Relaxed structures from a DFT study of an O vacancy near the interface of amorphous Al2O3 on amorphous InGaZn4O7

They can include metastable forms and reference structures, such as a clean host or a free molecule. Learned potentials proposed many of the starting structures, and made any amorphous part.

A periodic cell (Al52Ga11In11O154Zn44, charge +2), relaxed in r2SCAN:
272
Lattice="11 0 0 0 11 0 0 0 25.5228" pbc="T T T"
Al 3.671 1.414 0.033
Zn 3.627 4.46 0.038
Zn 0.605 1.405 0.186
O 5.595 3.995 0.168
O 8.59 7.768 0.164
Al 10.715 4.628 0.37
Zn 2.25 7.018 0.422
Zn 10.537 7.927 0.439
Zn 5.125 8.669 0.399
Ga 6.693 0.523 0.534
O 7.04 9.751 0.592
In 7.581 5.827 0.671
O 3.241 8.882 0.804
Zn 8.655 2.335 1.42
O 3.014 5.626 1.442
O 6.034 7.22 1.424
O 3.995 1.922 1.692
O 10.455 1.583 1.806
O 6.92 1.381 2.138
O 7.797 3.999 2.059
O 0.908 7.619 2.096
In 7.771 8.458 2.128
O 10.87 4.5 2.156
In 5.75 3.217 2.27
Zn 4.49 6.533 2.378
Zn 1.384 5.703 2.595
O 8.713 6.606 2.553
Zn 2.397 8.911 2.648
Zn 10.679 10.906 2.731
Ga 3.078 0.976 3.012
O 9.561 9.353 2.975
O 1.673 10.709 2.979
Zn 0.341 2.79 3.171
O 4.897 4.886 3.303
Zn 10.508 7.67 3.513
In 8.967 4.83 3.643
O 3.814 7.905 3.63
O 6.977 9.591 3.663
O 2.173 2.432 3.781
O 4.406 10.988 3.797
Zn 6.328 0.626 3.86
O 5.508 2.514 4.362
Zn 5.301 8.934 4.439
O 1.96 5.456 4.459
In 3.448 3.838 4.618
Ga 8.659 10.009 4.635
O 10.217 3.376 4.711
O 10.278 0.184 4.764
Zn 5.757 5.762 4.818
O 0.979 8.426 4.828
O 9.975 6.336 5.03
Zn 1.075 10.394 4.996
Zn 2.638 7.271 5.079
O 7.575 5.018 5.263
O 7.664 0.419 5.399
O 6.367 7.392 5.568
Zn 4.288 0.525 5.671
In 0.388 4.823 5.764
Zn 9.422 1.556 5.926
Ga 8.141 6.849 5.919
O 8.932 8.65 5.873
O 4.639 4.668 6.05
O 2.408 0.234 6.12
In 6.444 3.239 6.157
O 5.023 9.73 6.191
In 10.814 8.005 6.552
O 1.811 3.525 6.672
O 3.234 7.658 6.862
Zn 6.602 10.774 6.929
O 5.369 1.453 7.009
Zn 1.473 1.603 7.006
O 8.231 2.522 7.125
Zn 5.337 8.131 7.247
Zn 2.841 9.578 7.238
O 0.516 6.186 7.427
O 10.691 1.385 7.637
O 0.854 9.367 7.663
O 8.637 6.78 7.753
Zn 4.612 5.123 7.912
O 6.173 4.008 8.182
Zn 2.236 6.849 8.278
Ga 1.944 3.765 8.527
O 5.51 6.732 8.533
O 6.771 9.607 8.458
Zn 4.198 1.198 8.557
Zn 9.716 2.823 8.568
Zn 7.021 2.344 8.728
O 3.881 10.265 8.747
Zn 0.042 10.767 8.683
Zn 7.224 5.556 8.824
Zn 10.129 5.66 8.839
O 2.519 2.077 9.008
O 3.037 5.133 9.07
In 8.344 8.431 9.138
O 0.319 4.01 9.321
O 8.702 4.395 9.425
O 5.726 1.388 9.842
O 9.524 10.049 9.758
O 8.569 1.911 10.048
O 2.147 7.689 9.996
Zn 5.665 10.231 10.07
O 10.169 7.031 10.267
O 7.399 7.056 10.387
Zn 5.444 7.226 10.397
In 2.869 9.598 10.428
O 1.175 10.864 10.38
Ga 8.481 0.255 10.788
Zn 3.381 5.189 11.035
Ga 8.362 3.471 11.144
Ga 0.788 7.225 11.094
In 2.112 1.657 11.168
O 4.655 8.789 11.171
Ga 5.346 2.439 11.279
O 6.55 3.843 11.317
Zn 0.3 4.175 11.294
O 3.756 0.325 11.407
O 7.091 10.283 11.405
O 3.684 3.286 11.527
Zn 10.835 10.1 11.517
Zn 8.737 6.448 11.557
O 0.295 2.356 11.876
O 9.558 4.704 11.92
O 1.525 5.645 11.935
O 4.767 6.147 11.96
O 0.532 8.548 12.311
O 9.461 0.092 12.384
Zn 6.198 5.151 12.74
O 8.326 2.39 12.835
Zn 4.446 7.955 12.944
Al 4.09 0.487 13.117
O 5.473 1.706 13.084
Ga 10.11 1.79 13.23
Zn 7.803 9.987 13.171
O 2.732 1.58 13.416
O 7.857 6.08 13.377
Zn 3.83 3.224 13.62
Al 1.846 5.951 13.714
O 2.766 7.457 13.819
Zn 9.527 4.984 13.852
Zn 10.558 8.254 13.915
Ga 6.983 2.38 14.091
O 8.689 8.483 14.065
O 3.993 10.157 14.171
O 5.818 8.225 14.316
O 0.015 0.652 14.389
O 10.273 3.333 14.444
O 6.265 4.059 14.398
O 2.644 4.556 14.386
O 0.146 6.323 14.351
Al 7.36 7.408 14.457
O 6.848 10.556 14.775
Zn 1.691 1.483 14.93
Al 5.266 9.719 15.28
Al 2.476 8.243 15.356
O 0.828 8.975 15.376
O 4.2 2.642 15.693
Al 0.073 10.551 15.742
O 7.692 1.864 15.753
Al 6.285 4.899 15.964
O 7.009 6.565 16.001
Al 7.86 0.141 16.065
Al 10.777 3.449 16.09
Al 3.174 4.07 16.074
O 4.551 5.335 16.139
O 1.53 3.027 16.222
Al 0.238 6.61 16.167
O 9.393 10.209 16.178
O 2.014 6.714 16.277
O 3.834 8.727 16.426
O 10.512 5.08 16.646
O 1.132 0.465 16.759
O 5.294 10.977 16.756
O 7.754 4.313 16.914
O 9.808 7.376 16.941
Al 4.824 1.706 17.023
O 9.925 2.573 17.326
O 7.149 8.915 17.334
Al 8.981 8.883 17.309
Al 3.555 6.233 17.444
Al 7.995 2.555 17.508
Al 1.634 1.879 17.627
Al 8.999 5.529 17.573
Al 6.604 7.244 17.621
O 7.703 0.323 17.866
O 2.986 4.587 17.857
O 3.338 1.605 17.987
O 6.09 2.601 17.989
Al 3.453 8.947 18.173
Al 6.165 10.377 18.223
O 5.187 6.485 18.325
O 7.856 6.534 18.575
O 2.798 7.384 18.632
O 9.476 9.595 18.826
O 5.105 9.055 18.931
O 2.581 10.242 18.933
O 1.129 2.879 18.973
O 9.43 4.685 19.126
Al 10.237 3.076 19.177
O 8.678 2.103 19.28
Al 8.974 0.318 19.356
O 5.322 0.478 19.481
Al 3.533 0.705 19.493
Al 2.554 4.137 19.524
Al 5.835 3.088 19.691
O 6.546 4.704 20.049
O 1.236 5.368 19.998
Al 5.319 5.976 20.04
O 3.983 2.981 20.112
O 0.825 8.51 20.097
Al 10.104 8.612 20.119
O 10.766 0.385 20.247
Al 8.299 5.632 20.151
Al 2.059 7.072 20.279
Al 1.337 10.226 20.409
O 9.379 7.102 20.456
O 3.696 5.559 20.568
O 7.788 10.805 20.613
Al 4.922 8.736 20.672
O 2.466 0.583 20.894
O 10.609 3.11 20.997
O 3.236 8.443 21.048
Al 6.228 0.487 21.098
O 5.893 7.303 21.085
O 6.038 2.235 21.244
Al 0.627 4.49 21.409
Al 10.833 1.504 21.716
O 9.642 9.268 21.702
O 5.306 10.07 21.693
Al 4.365 2.694 21.905
O 2.238 3.839 21.999
O 8.451 5.606 22.013
O 1.869 6.658 22.105
Al 9.087 7.356 22.194
Al 8.484 10.509 22.279
O 1.01 10.147 22.387
O 9.296 1.169 22.533
Al 3.339 5.391 22.472
Al 2.388 0.396 22.674
O 4.047 1.197 22.806
O 4.765 4.168 22.825
Al 2.97 8.113 22.794
O 6.881 0.396 22.971
O 1.119 1.7 23.005
O 10.848 4.882 22.969
O 7.674 8.04 22.956
O 4.266 6.903 23.084
Al 6.027 7.299 23.065
Al 9.02 4.641 23.348
O 10.486 7.539 23.292
O 7.618 3.446 23.404
Al 10.676 9.362 23.401
Al 5.083 10.59 23.445
O 3.297 9.888 23.533
Al 7.962 1.729 23.558
Al 0.868 6.392 23.672
Al 1.7 3.351 23.777
O 9.008 9.996 23.944
Al 6.106 4.297 23.993
O 2.341 5.152 24.067
O 5.798 8.911 24.104
O 6.598 5.963 24.165
O 1.972 7.893 24.248
Al 7.745 8.919 24.573
O 3.099 2.808 24.735
O 5.095 0.447 25.11
O 0.465 3.238 25.125
O 9.117 4.782 25.131
O 0.343 9.573 25.12
Al 2.16 9.616 25.05
O 8.042 1.512 25.277
O 0.386 6.184 25.438
O 2.223 0.387 25.475

A periodic cell (Al52Ga11In11O154Zn44, charge +2), relaxed in r2SCAN:
272
Lattice="11 0 0 0 11 0 0 0 25.5228" pbc="T T T"
Al 3.663 1.406 0.016
Zn 3.627 4.46 0.013
O 5.6 4.006 0.145
O 8.579 7.756 0.14
Zn 0.606 1.403 0.16
Al 10.713 4.627 0.351
Zn 2.249 7.006 0.387
Zn 10.531 7.921 0.414
Zn 5.12 8.656 0.377
Ga 6.685 0.517 0.51
In 7.568 5.819 0.647
O 7.035 9.745 0.572
O 3.236 8.868 0.778
Zn 8.653 2.331 1.393
O 3.015 5.624 1.423
O 6.033 7.215 1.413
O 3.994 1.919 1.674
O 10.459 1.587 1.787
O 7.802 3.999 2.045
O 6.916 1.38 2.112
O 10.876 4.499 2.139
O 0.908 7.614 2.086
In 7.776 8.455 2.107
In 5.753 3.218 2.248
Zn 4.486 6.533 2.368
O 8.723 6.61 2.545
Zn 1.39 5.705 2.584
Zn 2.398 8.905 2.62
Zn 10.688 10.909 2.71
Ga 3.084 0.976 3
O 9.568 9.357 2.953
O 1.681 10.706 2.971
Zn 0.35 2.791 3.155
O 4.902 4.886 3.29
Zn 10.512 7.674 3.505
In 8.98 4.829 3.627
O 3.812 7.907 3.621
O 6.984 9.597 3.638
Zn 6.335 0.633 3.841
O 2.182 2.43 3.781
O 4.412 10.991 3.789
O 5.523 2.519 4.344
Zn 5.31 8.938 4.407
O 1.97 5.454 4.453
In 3.464 3.84 4.607
Ga 8.669 10.014 4.609
O 10.29 0.188 4.747
O 10.233 3.378 4.702
Zn 5.777 5.745 4.804
O 0.978 8.424 4.836
O 9.989 6.334 5.027
Zn 1.082 10.392 4.982
Zn 2.638 7.276 5.076
O 7.594 5.011 5.259
O 7.676 0.424 5.373
O 6.385 7.386 5.529
Zn 4.293 0.505 5.667
In 0.4 4.824 5.765
O 8.943 8.657 5.846
Zn 9.441 1.56 5.905
Ga 8.159 6.855 5.899
O 4.656 4.658 6.05
O 2.411 0.223 6.122
In 6.461 3.229 6.145
O 5.049 9.72 6.174
In 10.812 7.994 6.561
O 1.817 3.541 6.698
O 3.228 7.658 6.869
Zn 6.626 10.765 6.906
O 5.383 1.444 6.99
Zn 1.507 1.62 6.999
O 8.248 2.504 7.119
Zn 5.314 8.098 7.185
Zn 2.823 9.574 7.25
O 0.537 6.179 7.442
O 10.72 1.402 7.628
O 8.688 6.808 7.735
O 0.851 9.354 7.682
Zn 4.632 5.091 7.927
O 6.209 3.994 8.178
Zn 2.245 6.859 8.315
Zn 4.225 1.185 8.537
Zn 9.753 2.837 8.547
O 5.56 6.719 8.47
O 6.816 9.654 8.464
Ga 1.975 3.778 8.553
Zn 7.05 2.319 8.716
O 3.884 10.261 8.743
Zn 0.074 10.789 8.677
Zn 7.277 5.557 8.769
Zn 10.207 5.679 8.895
O 2.564 2.085 9.007
O 3.067 5.149 9.095
In 8.365 8.449 9.114
O 0.377 3.999 9.409
O 8.76 4.406 9.379
O 5.755 1.361 9.834
O 9.563 10.052 9.765
O 2.155 7.691 10.041
O 8.629 1.921 10.053
Zn 5.695 10.218 10.067
O 7.436 7.046 10.347
O 10.248 7.046 10.321
Zn 5.472 7.217 10.32
In 2.884 9.594 10.43
O 1.199 10.918 10.377
Ga 8.518 0.259 10.781
Ga 8.415 3.508 11.1
Zn 3.336 5.187 11.109
O 4.7 8.768 11.137
In 2.186 1.68 11.167
Ga 0.848 7.231 11.224
Ga 5.38 2.434 11.254
O 6.6 3.823 11.265
Zn 0.389 4.25 11.378
O 7.138 10.284 11.397
O 3.765 0.266 11.451
O 3.744 3.286 11.507
Zn 8.785 6.499 11.545
Zn 10.866 10.083 11.482
O 9.592 4.724 11.897
O 4.825 6.123 11.896
O 0.462 2.459 12.099
O 1.587 5.701 12.087
O 9.518 0.115 12.388
O 0.565 8.605 12.373
Zn 6.28 5.157 12.648
O 8.339 2.436 12.829
Zn 4.54 7.835 12.874
Al 4.066 0.512 13.149
O 5.514 1.654 13.061
Ga 10.044 1.785 13.217
Zn 7.822 9.953 13.151
O 7.872 6.099 13.334
O 2.804 1.652 13.429
Zn 4.075 3.235 13.707
Zn 9.629 5.147 13.816
O 2.85 7.563 13.833
Al 1.93 6.054 14.036
O 8.722 8.486 14.046
Ga 6.984 2.379 14.064
Zn 10.639 8.412 14.071
Zn 1.356 2.55 14.219
O 3.925 10.151 14.233
O 6.165 4.042 14.304
O 2.581 4.407 14.302
O 5.853 8.257 14.272
O 10.357 3.489 14.425
O 0.137 6.432 14.37
Al 7.392 7.412 14.432
O 0.062 1.009 14.521
O 6.824 10.591 14.711
Al 2.715 8.932 14.929
O 1.041 9.389 15.177
Al 5.33 9.712 15.297
O 7.67 1.881 15.706
O 4.218 2.711 15.733
Al 0.138 10.818 15.779
Al 6.192 4.886 15.896
O 7.009 6.521 15.936
Al 7.86 0.164 15.992
O 4.488 5.358 16.016
O 9.414 10.326 16.043
Al 10.68 3.504 16.133
Al 3.085 4.089 16.079
O 2.003 6.287 16.103
O 1.44 3.093 16.247
Al 0.253 6.571 16.201
O 3.843 8.758 16.345
O 10.287 5.16 16.632
O 5.29 10.991 16.721
O 10.151 7.74 16.802
O 7.55 4.209 16.914
Al 4.773 1.71 17.03
O 0.744 0.472 17.219
O 7.197 8.934 17.223
Al 9.081 9.002 17.2
O 9.77 2.689 17.341
Al 3.521 6.222 17.327
Al 7.895 2.434 17.544
Al 6.64 7.258 17.547
Al 1.569 1.894 17.607
Al 8.809 5.248 17.618
O 7.695 0.366 17.799
O 3.078 4.557 17.87
O 3.276 1.569 17.956
O 6.041 2.526 18.039
Al 3.448 8.913 18.087
O 5.194 6.495 18.223
Al 6.17 10.385 18.185
O 7.9 6.513 18.477
O 2.742 7.358 18.505
O 9.429 9.609 18.801
O 5.122 9.024 18.852
O 2.606 10.177 18.912
O 1.086 2.93 18.951
Al 10.196 3.036 19.207
O 9.331 4.611 19.194
O 8.664 2.044 19.317
Al 8.999 0.293 19.374
Al 3.504 0.65 19.445
O 5.291 0.43 19.462
Al 2.533 4.137 19.495
Al 5.783 3.111 19.695
O 6.508 4.731 20.01
O 1.209 5.371 19.971
Al 5.278 6.002 19.953
O 3.955 2.996 20.104
O 0.802 8.492 20.055
Al 10.078 8.597 20.062
Al 8.251 5.652 20.162
Al 2.053 7.06 20.219
O 10.746 0.366 20.26
Al 1.31 10.214 20.34
O 9.326 7.105 20.426
O 3.666 5.587 20.52
Al 4.918 8.744 20.609
O 7.761 10.777 20.589
O 2.438 0.567 20.847
O 10.602 3.089 21.011
O 5.889 7.305 21.016
O 3.234 8.416 20.982
Al 6.206 0.478 21.069
O 6.011 2.227 21.221
Al 0.616 4.483 21.387
Al 10.823 1.48 21.721
O 9.631 9.252 21.666
O 5.289 10.053 21.669
Al 4.333 2.688 21.887
O 2.228 3.838 21.98
O 8.431 5.619 22.011
O 1.856 6.659 22.071
Al 9.075 7.371 22.169
Al 8.462 10.484 22.255
Al 3.329 5.398 22.436
O 1.004 10.125 22.362
O 9.278 1.147 22.518
Al 2.377 0.374 22.63
Al 2.952 8.111 22.74
O 4.025 1.184 22.774
O 4.751 4.168 22.796
O 6.861 0.387 22.948
O 10.839 4.886 22.945
O 7.654 8.055 22.918
O 1.119 1.682 22.996
O 4.258 6.909 23.034
Al 6.013 7.303 23.023
Al 9.016 4.641 23.329
O 10.473 7.533 23.272
O 7.611 3.445 23.379
Al 10.671 9.354 23.374
Al 5.072 10.58 23.419
Al 7.945 1.722 23.53
O 3.288 9.879 23.499
Al 0.862 6.391 23.642
Al 1.7 3.347 23.757
O 9.001 9.979 23.919
Al 6.097 4.302 23.959
O 2.341 5.152 24.042
O 6.582 5.971 24.136
O 5.787 8.905 24.086
O 1.97 7.886 24.215
Al 7.732 8.911 24.551
O 3.099 2.803 24.718
Al 2.155 9.606 25.021
O 5.086 0.442 25.085
O 0.463 3.238 25.102
O 9.112 4.777 25.113
O 0.337 9.563 25.097
O 8.032 1.508 25.252
O 0.384 6.183 25.415
O 2.22 0.374 25.47

A periodic cell (Al52Ga11In11O154Zn44), relaxed in r2SCAN:
272
Lattice="11 0 0 0 11 0 0 0 25.5228" pbc="T T T"
Zn 3.57 4.432 0.039
Al 3.61 1.377 0.054
O 8.535 7.747 0.143
Zn 0.542 1.365 0.192
O 5.544 3.971 0.174
Al 10.649 4.602 0.37
Zn 2.192 6.985 0.419
Zn 10.484 7.913 0.447
Zn 5.069 8.639 0.366
Ga 6.644 0.501 0.508
O 6.992 9.729 0.561
In 7.523 5.808 0.658
O 3.191 8.853 0.799
Zn 8.615 2.292 1.416
O 2.975 5.608 1.448
O 5.984 7.202 1.411
O 3.959 1.883 1.71
O 10.418 1.553 1.83
O 6.875 1.359 2.114
O 7.766 3.969 2.063
O 0.87 7.596 2.101
In 7.739 8.447 2.102
O 10.831 4.482 2.16
In 5.708 3.198 2.277
Zn 4.45 6.517 2.389
O 8.66 6.588 2.546
Zn 1.349 5.689 2.611
Zn 2.364 8.895 2.656
Zn 10.73 10.886 2.793
O 9.541 9.354 2.93
O 1.674 10.677 3.029
Ga 3.048 0.95 3.054
Zn 0.325 2.767 3.17
O 4.866 4.874 3.323
Zn 10.482 7.684 3.546
In 8.95 4.813 3.636
O 3.791 7.899 3.636
O 6.947 9.577 3.633
Zn 6.305 0.618 3.849
O 2.157 2.429 3.803
O 4.4 10.98 3.82
O 5.505 2.511 4.374
Zn 5.28 8.928 4.447
O 1.957 5.444 4.465
Ga 8.642 10.004 4.584
O 10.203 3.344 4.715
In 3.435 3.825 4.673
O 10.279 0.149 4.783
Zn 5.742 5.732 4.837
O 0.923 8.354 4.862
O 9.971 6.276 5.024
Zn 2.607 7.284 5.094
O 7.667 0.422 5.347
O 7.571 5.005 5.275
Zn 0.992 10.294 5.259
O 6.35 7.37 5.564
Zn 4.296 0.491 5.702
In 0.385 4.792 5.764
O 8.93 8.611 5.753
Zn 9.444 1.557 5.91
Ga 8.125 6.848 5.906
O 4.657 4.641 6.1
O 2.445 0.215 6.184
In 6.465 3.215 6.178
O 5.081 9.74 6.202
In 10.739 7.907 6.618
O 1.858 3.55 6.669
O 3.267 7.706 6.85
Zn 6.656 10.787 6.912
O 5.399 1.442 7.024
Zn 1.544 1.627 7.032
O 8.217 2.443 7.137
Zn 5.361 8.144 7.256
O 0.593 6.13 7.44
O 0.758 9.492 7.436
Zn 2.813 9.573 7.416
O 10.732 1.455 7.594
O 8.778 6.891 7.716
Zn 4.707 5.098 7.98
O 6.274 4.015 8.203
Zn 2.361 6.762 8.24
O 6.774 9.599 8.43
Zn 9.736 2.842 8.536
Ga 2.009 3.802 8.531
O 5.621 6.736 8.526
Zn 4.259 1.141 8.567
Zn 0.067 10.818 8.659
Zn 7.027 2.331 8.792
O 2.601 2.092 8.924
Zn 7.331 5.592 8.851
O 3.854 10.263 8.914
Zn 10.281 5.688 8.972
O 3.147 5.094 9.138
In 8.365 8.487 9.158
O 8.825 4.438 9.329
O 0.434 3.976 9.424
O 9.546 10.105 9.706
O 5.72 1.345 9.912
O 2.338 7.705 9.86
O 8.602 2.001 10.06
Zn 5.719 10.197 10.087
O 10.437 7.124 10.264
O 1.176 10.93 10.278
O 7.548 7.035 10.401
Zn 5.547 7.246 10.389
In 2.852 9.573 10.687
Ga 8.589 0.339 10.827
In 2.173 1.653 11.004
Ga 8.473 3.627 11.107
Ga 1.075 7.239 11.085
Zn 3.479 5.084 11.204
O 4.772 8.803 11.224
O 6.639 3.841 11.277
Ga 5.46 2.403 11.381
Zn 0.464 4.343 11.391
O 7.212 10.31 11.353
Zn 10.799 9.941 11.462
O 3.772 3.166 11.596
Zn 8.992 6.923 11.727
O 3.527 0.272 11.796
O 9.663 4.873 11.826
O 4.949 6.104 11.929
O 1.727 5.743 12.047
O 1.2 8.773 12.094
O 9.782 0.382 12.213
O 0.751 2.605 12.178
Zn 6.479 5.217 12.694
O 9.412 8.615 12.687
O 8.453 2.574 12.872
Zn 4.713 7.816 12.96
O 5.689 1.512 13.086
Zn 7.775 9.609 13.068
Ga 10.192 1.938 13.174
Al 4.157 0.487 13.407
O 8.022 6.168 13.455
Zn 9.74 5.269 13.775
Zn 0.005 8.525 13.78
Zn 4.262 3.278 13.879
O 3.015 7.516 13.892
Al 2.015 6.062 14.037
Ga 7.118 2.313 14.105
O 6.278 8.313 14.072
O 3.225 1.656 14.227
Zn 1.574 2.609 14.16
O 6.168 3.97 14.237
O 2.672 4.407 14.242
O 0.251 6.59 14.277
O 0.229 1.16 14.439
O 10.495 3.638 14.37
O 4.222 9.97 14.352
O 7.176 10.575 14.676
Al 7.539 7.257 14.756
O 1.249 9.555 14.942
Al 2.879 8.893 14.979
Al 5.756 9.681 15.314
Al 0.376 10.949 15.643
O 8.771 7.949 15.731
O 7.805 1.805 15.779
Al 5.886 4.673 15.937
O 6.724 6.29 15.939
Al 8.133 0.076 16.042
O 4.343 5.604 15.952
O 9.735 10.366 16.023
O 4.597 3.196 16.079
Al 10.766 3.732 16.077
Al 3.009 4.351 16.125
O 1.92 6.097 16.073
Al 0.264 6.769 16.184
O 1.499 3.25 16.255
O 10.166 5.38 16.528
O 5.238 0.144 16.596
O 3.479 8.408 16.556
O 7.456 4.165 16.876
Al 9.794 8.761 16.893
O 6.306 8.874 16.853
O 0.899 0.573 17.119
Al 4.847 1.805 17.105
O 9.844 2.892 17.254
Al 3.449 6.441 17.299
Al 6.47 7.205 17.427
Al 7.958 2.531 17.488
Al 8.679 5.267 17.523
Al 1.626 2.02 17.555
O 7.641 10.971 17.775
O 3.083 4.704 17.927
O 3.305 1.641 17.959
Al 5.942 10.297 18.026
O 6.175 2.449 18.166
Al 3.221 8.87 18.224
O 5.087 6.537 18.292
O 7.805 6.555 18.394
O 9.504 9.416 18.598
O 2.581 7.306 18.654
O 1.097 2.963 18.947
O 4.886 9.065 18.937
O 2.417 10.211 18.93
O 8.776 1.869 19.067
Al 10.199 3.032 19.113
O 9.188 4.558 19.119
Al 8.916 0.097 19.192
O 5.195 0.417 19.411
Al 3.408 0.639 19.419
Al 2.523 4.208 19.499
Al 5.755 3.125 19.73
O 6.441 4.761 20.036
O 1.131 5.338 20.05
Al 5.184 6.02 19.975
Al 10.02 8.536 20.011
O 3.932 3.041 20.127
Al 8.169 5.639 20.105
O 10.683 0.253 20.249
O 0.733 8.45 20.166
Al 1.945 7.025 20.313
O 9.252 7.056 20.394
Al 1.225 10.188 20.389
O 7.736 10.748 20.543
O 3.601 5.577 20.605
Al 4.813 8.745 20.655
O 2.385 0.562 20.874
O 10.534 3.024 20.949
Al 6.158 0.442 20.97
O 5.792 7.312 21.069
O 3.143 8.423 21.066
O 5.967 2.188 21.226
Al 0.56 4.38 21.408
O 9.54 9.189 21.629
Al 10.76 1.417 21.673
O 5.227 10.077 21.665
Al 4.278 2.665 21.893
O 2.178 3.791 22.036
O 8.385 5.579 21.991
O 1.807 6.629 22.142
Al 9.019 7.338 22.143
Al 8.42 10.473 22.21
O 0.927 10.123 22.395
O 9.225 1.127 22.499
Al 3.269 5.363 22.485
Al 2.314 0.366 22.649
O 3.959 1.181 22.812
O 4.696 4.127 22.837
Al 2.902 8.082 22.802
O 6.825 0.355 22.945
O 7.606 7.988 22.941
O 1.034 1.661 23.001
O 10.78 4.817 22.962
Al 5.955 7.271 23.035
O 4.199 6.872 23.108
Al 8.947 4.62 23.33
O 10.416 7.497 23.262
O 7.554 3.41 23.394
Al 10.61 9.319 23.379
Al 5.029 10.595 23.409
Al 7.899 1.684 23.528
O 3.229 9.869 23.532
Al 0.793 6.354 23.667
Al 1.629 3.308 23.79
O 8.95 9.953 23.886
Al 6.044 4.263 23.988
O 2.273 5.118 24.091
O 5.737 8.894 24.076
O 6.532 5.931 24.154
O 1.901 7.87 24.26
Al 7.684 8.891 24.535
O 3.019 2.772 24.772
Al 2.096 9.59 25.048
O 5.042 0.436 25.095
O 0.392 3.202 25.138
O 9.052 4.757 25.121
O 0.272 9.547 25.11
O 8.003 1.482 25.256
O 0.312 6.16 25.436
O 2.163 0.349 25.513
